Relaxed point defects in GeAs2Se4 (R-3m)

Each is one defect in a periodic cell, named by the atoms that it adds and removes. Nearby atoms may have rearranged, and its site needn't be the most stable one. Unless it was free, the lattice is the bulk crystal's, which may come from another functional.

In in place of one As atom (As13Ge7InSe28, charge -2), loosely relaxed in r2SCAN+rVV10:
49
Lattice="-9.5497 -3.3081 0 -7.6398 6.6162 0 -1.9099 -1.1027 -12.5644" pbc="T T T"
Ge -1.977 -1.054 -12.495
Ge -7.624 2.269 -12.54
Ge -15.316 2.218 -12.395
Se -15.272 -0.023 -11.065
Se -9.518 -3.307 -10.991
Se -3.779 -0.06 -10.998
Se -13.361 3.326 -10.994
Se -9.557 3.291 -10.98
Se -7.65 0.024 -10.942
Se -11.438 -0.095 -10.809
As -9.71 1.084 -9.464
As -7.701 -2.02 -9.151
As -13.32 1.263 -9.13
As -11.437 -2.189 -8.956
As -5.739 1.159 -8.956
As -7.513 4.43 -8.961
In -11.375 4.539 -9.048
Se -9.515 -1.094 -7.769
Se -11.483 2.099 -7.812
Se -5.927 -0.955 -7.678
Se -15.106 2.244 -7.748
Se -7.499 2.293 -7.709
Se -13.261 -1.3 -7.615
Se -9.214 5.431 -7.551
Se -9.487 -3.314 -4.86
Se -11.463 -0.146 -4.89
Se -3.779 -0.095 -4.908
Se -7.696 -0.031 -4.796
Se -9.65 3.217 -4.825
Se -5.82 3.277 -4.804
Se -13.396 3.373 -4.845
As -11.432 -2.187 -3.58
As -11.497 4.438 -3.552
As -7.658 -2.127 -3.417
As -7.648 4.377 -3.423
As -13.516 1.117 -3.318
As -9.689 1.083 -3.315
As -5.899 1.098 -3.332
Se -7.651 2.165 -1.754
Se -9.543 -1.152 -1.66
Se -5.721 -1.062 -1.655
Se -15.266 2.135 -1.75
Se -11.464 2.108 -1.699
Se -3.807 2.226 -1.72
Se -9.563 5.444 -1.575
Ge -11.561 -0.004 -0.167
Ge -7.599 -0.04 -0.039
Ge -3.776 -0.014 -0.016
Ge -9.589 3.395 -0.049

In in place of one As atom (As13Ge7InSe28), relaxed in r2SCAN+rVV10:
49
Lattice="-9.5497 -3.3081 0 -7.6398 6.6162 0 -1.9099 -1.1027 -12.5644" pbc="T T T"
Ge -9.558 5.491 -12.558
Ge -5.717 -1.136 -12.55
Se -7.647 0.017 -10.95
Se -3.818 -0.004 -10.953
Se -13.35 3.346 -10.954
Se -9.537 -3.298 -10.938
Se -15.278 0.029 -10.946
Se -11.449 0.011 -10.936
Se -9.556 3.338 -10.936
As -11.387 -2.261 -9.159
As -7.608 -2.235 -9.224
As -9.537 1.039 -9.19
As -5.75 1.1 -9.167
As -7.541 4.4 -9.203
As -13.29 1.005 -9.147
In -11.425 4.406 -9.144
Se -13.318 -1.097 -7.758
Se -9.472 -1.097 -7.796
Se -5.789 -1.005 -7.753
Se -15.234 2.231 -7.792
Se -7.575 2.228 -7.782
Se -11.431 2.103 -7.731
Se -9.406 5.587 -7.742
Se -9.602 -3.31 -4.779
Se -11.509 -0.027 -4.773
Se -7.722 -0.016 -4.782
Se -3.869 0.004 -4.79
Se -13.437 3.318 -4.788
Se -9.613 3.319 -4.813
Se -5.777 3.325 -4.799
As -11.499 -2.209 -3.361
As -7.652 -2.224 -3.355
As -13.417 1.096 -3.377
As -9.594 1.068 -3.395
As -5.775 1.09 -3.404
As -11.487 4.4 -3.403
As -7.685 4.422 -3.431
Se -3.829 2.226 -1.661
Se -9.575 -1.075 -1.639
Se -5.738 -1.079 -1.648
Se -15.283 2.231 -1.643
Se -11.469 2.23 -1.632
Se -7.645 2.214 -1.629
Se -9.557 5.53 -1.634
Ge -5.732 3.276 -0.054
Ge -11.474 0.002 -0.038
Ge -7.632 0 -0.014
Ge -13.365 3.277 0.001
Ge -9.533 3.293 -0.021
